Relaxed structures from a DFT study of CH4 adsorbed on Co/Si-terminated CoSi(100)

They can include metastable forms and reference structures, such as a clean host or a free molecule. Learned potentials proposed many of the starting structures, and made any amorphous part.

A slab (CCo48H4Si48), relaxed in rev-vdW-DF2 with the first 48 atoms held:
101
Lattice="12.4992 0 0 -3.1248 9.3744 0 0 0 25" pbc="T T F"
Co 0 2.219 6
Co 6.25 2.219 6
Co 3.125 5.344 6
Co 9.374 5.344 6
Co 0 8.469 6
Co 6.25 8.469 6
Si 0.983 0 6.055
Si 7.232 0 6.055
Si 4.107 3.125 6.055
Si 10.357 3.125 6.055
Si 0.983 6.25 6.055
Si 7.232 6.25 6.055
Si 4.687 0.58 6.874
Si 10.937 0.58 6.874
Co 2.468 1.562 6.929
Co 8.718 1.562 6.929
Si 1.562 3.704 6.874
Si 7.812 3.704 6.874
Co -0.657 4.687 6.929
Co 5.593 4.687 6.929
Si -1.562 6.829 6.874
Si 4.687 6.829 6.874
Co 2.468 7.812 6.929
Co 8.718 7.812 6.929
Co 4.687 2.468 8.21
Co 10.937 2.468 8.21
Co 1.562 5.593 8.21
Co 7.812 5.593 8.21
Co -1.562 8.718 8.21
Co 4.687 8.718 8.21
Si 0.58 1.562 8.264
Si 6.829 1.562 8.264
Si 3.704 4.687 8.264
Si 9.954 4.687 8.264
Si 0.58 7.812 8.264
Si 6.829 7.812 8.264
Co 5.344 0 9.139
Co 11.594 0 9.139
Si 3.125 0.983 9.084
Si 9.374 0.983 9.084
Co 2.219 3.125 9.139
Co 8.469 3.125 9.139
Si 0 4.107 9.084
Si 6.25 4.107 9.084
Co -0.906 6.25 9.139
Co 5.344 6.25 9.139
Si 3.125 7.232 9.084
Si 9.374 7.232 9.084
Co 0.011 2.217 10.426
Co 6.261 2.213 10.426
Co 3.138 5.347 10.428
Co 9.387 5.34 10.426
Co 0.014 8.466 10.429
Co 6.265 8.464 10.424
Si 4.108 3.123 10.489
Si 10.358 3.123 10.493
Si 7.235 6.247 10.493
Si 0.984 6.25 10.495
Si -2.142 9.372 10.491
Si 4.111 9.372 10.487
Si 4.699 0.569 11.317
Si 10.944 0.57 11.304
Co 2.481 1.54 11.304
Co 8.737 1.534 11.308
Si 1.566 3.698 11.304
Si 7.818 3.692 11.303
Co -0.64 4.662 11.314
Co 5.61 4.658 11.311
Si -1.556 6.819 11.305
Si 4.703 6.819 11.299
Co 2.483 7.797 11.329
Co 8.737 7.785 11.313
Co 4.728 2.487 12.606
Co 10.981 2.489 12.611
Co 1.608 5.615 12.614
Co 7.858 5.61 12.61
Co -1.516 8.742 12.611
Co 4.741 8.736 12.601
Si 0.606 1.549 12.836
Si 6.851 1.534 12.815
Si 3.737 4.663 12.841
Si 9.98 4.665 12.841
Si 0.602 7.79 12.831
Si 6.863 7.793 12.842
Co 2.209 3.077 13.411
Co 8.455 3.065 13.407
Co -0.916 6.198 13.412
Co 5.347 6.193 13.402
Co 8.464 9.323 13.408
Si 9.471 0.944 13.475
Si 3.201 0.957 13.454
Si 0.095 4.072 13.479
Si 6.345 4.064 13.475
Si 3.24 7.173 13.455
Si 9.471 7.196 13.478
Co 2.215 9.303 13.462
H 5.885 0.416 15.282
H 1.557 8.619 16.041
C 5.436 0.017 16.227
H 4.979 0.87 16.743
H 3.139 8.97 16.809

A slab (CCo48H4Si48), relaxed in rev-vdW-DF2 with the first 48 atoms held:
101
Lattice="12.4992 0 0 -3.1248 9.3744 0 0 0 25" pbc="T T F"
Co 0 2.219 6
Co 6.25 2.219 6
Co 3.125 5.344 6
Co 9.374 5.344 6
Co 0 8.469 6
Co 6.25 8.469 6
Si 0.983 0 6.055
Si 7.232 0 6.055
Si 4.107 3.125 6.055
Si 10.357 3.125 6.055
Si 0.983 6.25 6.055
Si 7.232 6.25 6.055
Si 4.687 0.58 6.874
Si 10.937 0.58 6.874
Co 2.468 1.562 6.929
Co 8.718 1.562 6.929
Si 1.562 3.704 6.874
Si 7.812 3.704 6.874
Co -0.657 4.687 6.929
Co 5.593 4.687 6.929
Si -1.562 6.829 6.874
Si 4.687 6.829 6.874
Co 2.468 7.812 6.929
Co 8.718 7.812 6.929
Co 4.687 2.468 8.21
Co 10.937 2.468 8.21
Co 1.562 5.593 8.21
Co 7.812 5.593 8.21
Co -1.562 8.718 8.21
Co 4.687 8.718 8.21
Si 0.58 1.562 8.264
Si 6.829 1.562 8.264
Si 3.704 4.687 8.264
Si 9.954 4.687 8.264
Si 0.58 7.812 8.264
Si 6.829 7.812 8.264
Co 5.344 0 9.139
Co 11.594 0 9.139
Si 3.125 0.983 9.084
Si 9.374 0.983 9.084
Co 2.219 3.125 9.139
Co 8.469 3.125 9.139
Si 0 4.107 9.084
Si 6.25 4.107 9.084
Co -0.906 6.25 9.139
Co 5.344 6.25 9.139
Si 3.125 7.232 9.084
Si 9.374 7.232 9.084
Co 0.013 2.216 10.426
Co 6.263 2.222 10.428
Co 3.139 5.341 10.429
Co 9.39 5.34 10.424
Co 0.011 8.466 10.426
Co 6.261 8.463 10.426
Si 4.109 3.126 10.495
Si 10.36 3.122 10.492
Si 0.983 6.247 10.491
Si 7.236 6.248 10.487
Si -2.142 9.373 10.493
Si 4.108 9.373 10.489
Si 4.692 0.573 11.304
Si 10.943 0.568 11.303
Co 2.485 1.537 11.313
Co 8.735 1.533 11.311
Si 1.569 3.694 11.305
Si 7.828 3.694 11.298
Co -0.638 4.661 11.313
Co 5.607 4.674 11.329
Si -1.555 6.819 11.304
Si 4.697 6.818 11.316
Co 2.481 7.789 11.304
Co 8.737 7.784 11.308
Co 4.733 2.49 12.613
Co 10.983 2.486 12.61
Co 1.609 5.617 12.611
Co 7.866 5.612 12.602
Co -1.518 8.739 12.611
Co 4.729 8.735 12.606
Si 0.606 1.541 12.841
Si 6.862 1.537 12.839
Si 3.729 4.667 12.837
Si 9.987 4.668 12.842
Si 0.606 7.798 12.836
Si 6.853 7.784 12.816
Co 2.21 3.073 13.412
Co 8.471 3.069 13.402
Co -0.91 6.198 13.409
Co 2.209 9.326 13.411
Co 8.456 9.316 13.407
Si 3.22 0.947 13.479
Si 9.471 0.94 13.474
Si 6.364 4.048 13.454
Si 0.097 4.072 13.477
Co 5.339 6.179 13.465
Si 3.201 7.206 13.455
Si 9.471 7.194 13.475
H 5.371 5.915 15.39
H 5.823 7.647 15.81
C 5.714 6.627 16.189
H 6.672 6.253 16.567
H 4.94 6.596 16.966

A slab (CCo48H4Si48), relaxed in rev-vdW-DF2 with the first 48 atoms held:
101
Lattice="12.4992 0 0 -3.1248 9.3744 0 0 0 25" pbc="T T F"
Co 0 2.219 6
Co 6.25 2.219 6
Co 3.125 5.344 6
Co 9.374 5.344 6
Co 0 8.469 6
Co 6.25 8.469 6
Si 0.983 0 6.055
Si 7.232 0 6.055
Si 4.107 3.125 6.055
Si 10.357 3.125 6.055
Si 0.983 6.25 6.055
Si 7.232 6.25 6.055
Si 4.687 0.58 6.874
Si 10.937 0.58 6.874
Co 2.468 1.562 6.929
Co 8.718 1.562 6.929
Si 1.562 3.704 6.874
Si 7.812 3.704 6.874
Co -0.657 4.687 6.929
Co 5.593 4.687 6.929
Si -1.562 6.829 6.874
Si 4.687 6.829 6.874
Co 2.468 7.812 6.929
Co 8.718 7.812 6.929
Co 4.687 2.468 8.21
Co 10.937 2.468 8.21
Co 1.562 5.593 8.21
Co 7.812 5.593 8.21
Co -1.562 8.718 8.21
Co 4.687 8.718 8.21
Si 0.58 1.562 8.264
Si 6.829 1.562 8.264
Si 3.704 4.687 8.264
Si 9.954 4.687 8.264
Si 0.58 7.812 8.264
Si 6.829 7.812 8.264
Co 5.344 0 9.139
Co 11.594 0 9.139
Si 3.125 0.983 9.084
Si 9.374 0.983 9.084
Co 2.219 3.125 9.139
Co 8.469 3.125 9.139
Si 0 4.107 9.084
Si 6.25 4.107 9.084
Co -0.906 6.25 9.139
Co 5.344 6.25 9.139
Si 3.125 7.232 9.084
Si 9.374 7.232 9.084
Co 0.011 2.217 10.426
Co 6.261 2.213 10.426
Co 3.138 5.347 10.428
Co 9.387 5.341 10.426
Co 0.014 8.466 10.429
Co 6.265 8.464 10.424
Si 4.108 3.123 10.489
Si 10.358 3.123 10.493
Si 7.235 6.247 10.493
Si 0.984 6.251 10.495
Si -2.142 9.372 10.491
Si 4.111 9.373 10.487
Si 4.697 0.568 11.316
Si 10.944 0.57 11.304
Co 2.481 1.54 11.304
Co 8.737 1.535 11.308
Si 1.567 3.698 11.304
Si 7.818 3.692 11.303
Co -0.64 4.662 11.314
Co 5.61 4.658 11.31
Si -1.556 6.819 11.305
Si 4.703 6.819 11.298
Co 2.482 7.799 11.33
Co 8.737 7.786 11.313
Co 4.729 2.485 12.605
Co 10.981 2.489 12.611
Co 1.608 5.615 12.613
Co 7.858 5.611 12.61
Co -1.516 8.742 12.611
Co 4.741 8.737 12.602
Si 0.606 1.549 12.836
Si 6.853 1.534 12.816
Si 3.737 4.662 12.84
Si 9.98 4.666 12.841
Si 0.604 7.791 12.837
Si 6.862 7.793 12.842
Co 2.209 3.077 13.41
Co 8.456 3.067 13.407
Co -0.915 6.198 13.412
Co 5.346 6.194 13.402
Co 8.464 9.323 13.408
Si 9.471 0.945 13.475
Si 3.2 0.956 13.454
Si 0.095 4.072 13.479
Si 6.345 4.064 13.474
Si 3.239 7.173 13.454
Si 9.472 7.196 13.477
Co 2.214 9.303 13.467
H 2.287 9.016 15.383
H 5.738 1.407 15.793
C 5.652 0.39 16.185
H 6.599 0.074 16.638
H 4.828 0.335 16.907

A slab (CCo48H4Si48), relaxed in rev-vdW-DF2 with the first 48 atoms held:
101
Lattice="12.4992 0 0 -3.1248 9.3744 0 0 0 25" pbc="T T F"
Co 0 2.219 6
Co 6.25 2.219 6
Co 3.125 5.344 6
Co 9.374 5.344 6
Co 0 8.469 6
Co 6.25 8.469 6
Si 0.983 0 6.055
Si 7.232 0 6.055
Si 4.107 3.125 6.055
Si 10.357 3.125 6.055
Si 0.983 6.25 6.055
Si 7.232 6.25 6.055
Si 4.687 0.58 6.874
Si 10.937 0.58 6.874
Co 2.468 1.562 6.929
Co 8.718 1.562 6.929
Si 1.562 3.704 6.874
Si 7.812 3.704 6.874
Co -0.657 4.687 6.929
Co 5.593 4.687 6.929
Si -1.562 6.829 6.874
Si 4.687 6.829 6.874
Co 2.468 7.812 6.929
Co 8.718 7.812 6.929
Co 4.687 2.468 8.21
Co 10.937 2.468 8.21
Co 1.562 5.593 8.21
Co 7.812 5.593 8.21
Co -1.562 8.718 8.21
Co 4.687 8.718 8.21
Si 0.58 1.562 8.264
Si 6.829 1.562 8.264
Si 3.704 4.687 8.264
Si 9.954 4.687 8.264
Si 0.58 7.812 8.264
Si 6.829 7.812 8.264
Co 5.344 0 9.139
Co 11.594 0 9.139
Si 3.125 0.983 9.084
Si 9.374 0.983 9.084
Co 2.219 3.125 9.139
Co 8.469 3.125 9.139
Si 0 4.107 9.084
Si 6.25 4.107 9.084
Co -0.906 6.25 9.139
Co 5.344 6.25 9.139
Si 3.125 7.232 9.084
Si 9.374 7.232 9.084
Co 0.016 2.215 10.424
Co 6.264 2.216 10.429
Co 3.136 5.342 10.426
Co 9.386 5.338 10.426
Co 0.012 8.465 10.426
Co 6.262 8.472 10.428
Si 7.234 0.001 10.495
Si 4.108 3.122 10.491
Si 10.361 3.123 10.487
Si 0.983 6.248 10.493
Si 7.233 6.248 10.489
Si -2.14 9.371 10.493
Si 4.693 0.569 11.305
Si 10.953 0.569 11.299
Co 2.487 1.536 11.313
Co 8.733 1.548 11.329
Si 1.57 3.694 11.304
Si 7.824 3.693 11.318
Co -0.637 4.659 11.308
Co 5.606 4.665 11.304
Si -1.556 6.817 11.303
Si 4.691 6.823 11.304
Co 2.485 7.787 11.313
Co 8.735 7.783 11.311
Co 4.733 2.492 12.611
Co 10.991 2.486 12.601
Co 1.607 5.614 12.611
Co 7.853 5.612 12.606
Co -1.516 8.735 12.61
Co 4.732 8.74 12.614
Si 0.613 1.543 12.842
Si 6.851 1.54 12.831
Si 3.73 4.674 12.836
Si 9.976 4.659 12.815
Si 0.606 7.79 12.841
Si 6.861 7.788 12.84
Co 2.215 3.073 13.408
Co -0.919 6.19 13.407
Co 5.333 6.202 13.411
Co 2.209 9.323 13.412
Co 8.472 9.318 13.402
Si 3.222 0.947 13.478
Si 9.49 0.923 13.455
Co 8.465 3.054 13.463
Si 0.097 4.069 13.475
Si 6.326 4.082 13.454
Si 3.22 7.197 13.479
Si 9.47 7.189 13.475
H 9.009 3.538 15.28
H 7.801 2.369 16.038
C 8.562 3.134 16.225
H 8.116 3.987 16.749
H 9.391 2.702 16.799

A slab (CCo48H4Si48), relaxed in rev-vdW-DF2 with the first 48 atoms held:
101
Lattice="12.4992 0 0 -3.1248 9.3744 0 0 0 25" pbc="T T F"
Co 0 2.219 6
Co 6.25 2.219 6
Co 3.125 5.344 6
Co 9.374 5.344 6
Co 0 8.469 6
Co 6.25 8.469 6
Si 0.983 0 6.055
Si 7.232 0 6.055
Si 4.107 3.125 6.055
Si 10.357 3.125 6.055
Si 0.983 6.25 6.055
Si 7.232 6.25 6.055
Si 4.687 0.58 6.874
Si 10.937 0.58 6.874
Co 2.468 1.562 6.929
Co 8.718 1.562 6.929
Si 1.562 3.704 6.874
Si 7.812 3.704 6.874
Co -0.657 4.687 6.929
Co 5.593 4.687 6.929
Si -1.562 6.829 6.874
Si 4.687 6.829 6.874
Co 2.468 7.812 6.929
Co 8.718 7.812 6.929
Co 4.687 2.468 8.21
Co 10.937 2.468 8.21
Co 1.562 5.593 8.21
Co 7.812 5.593 8.21
Co -1.562 8.718 8.21
Co 4.687 8.718 8.21
Si 0.58 1.562 8.264
Si 6.829 1.562 8.264
Si 3.704 4.687 8.264
Si 9.954 4.687 8.264
Si 0.58 7.812 8.264
Si 6.829 7.812 8.264
Co 5.344 0 9.139
Co 11.594 0 9.139
Si 3.125 0.983 9.084
Si 9.374 0.983 9.084
Co 2.219 3.125 9.139
Co 8.469 3.125 9.139
Si 0 4.107 9.084
Si 6.25 4.107 9.084
Co -0.906 6.25 9.139
Co 5.344 6.25 9.139
Si 3.125 7.232 9.084
Si 9.374 7.232 9.084
Co 0.011 2.213 10.426
Co 6.261 2.217 10.426
Co 3.137 5.341 10.426
Co 9.387 5.347 10.428
Co 0.015 8.464 10.424
Co 6.263 8.466 10.429
Si 4.108 3.123 10.493
Si 10.358 3.123 10.489
Si 0.985 6.247 10.493
Si 7.234 6.251 10.495
Si -2.139 9.373 10.488
Si 4.108 9.372 10.491
Si 4.694 0.57 11.304
Si 10.947 0.568 11.316
Co 2.488 1.535 11.308
Co 8.73 1.54 11.304
Si 1.569 3.692 11.303
Si 7.816 3.698 11.304
Co -0.64 4.658 11.311
Co 5.609 4.662 11.314
Si -1.546 6.819 11.298
Si 4.694 6.819 11.305
Co 2.487 7.786 11.313
Co 8.732 7.799 11.329
Co 4.731 2.489 12.611
Co 10.978 2.485 12.606
Co 1.608 5.611 12.61
Co 7.857 5.615 12.613
Co -1.509 8.737 12.603
Co 4.734 8.742 12.611
Si 0.603 1.534 12.816
Si 6.855 1.549 12.836
Si 3.731 4.666 12.842
Si 9.987 4.662 12.84
Si 0.612 7.793 12.842
Si 6.853 7.791 12.837
Co 2.206 3.067 13.407
Co 8.459 3.077 13.41
Co -0.904 6.194 13.402
Co 5.334 6.198 13.412
Co 2.214 9.323 13.408
Si 3.221 0.945 13.475
Si 9.45 0.956 13.454
Si 0.096 4.064 13.474
Si 6.344 4.072 13.479
Si 3.222 7.196 13.477
Si 9.489 7.173 13.454
Co 8.463 9.303 13.466
H 8.507 9.017 15.39
H -0.42 1.381 15.799
C 11.899 0.377 16.196
H -2.821 9.368 16.683
H 11.05 0.394 16.89
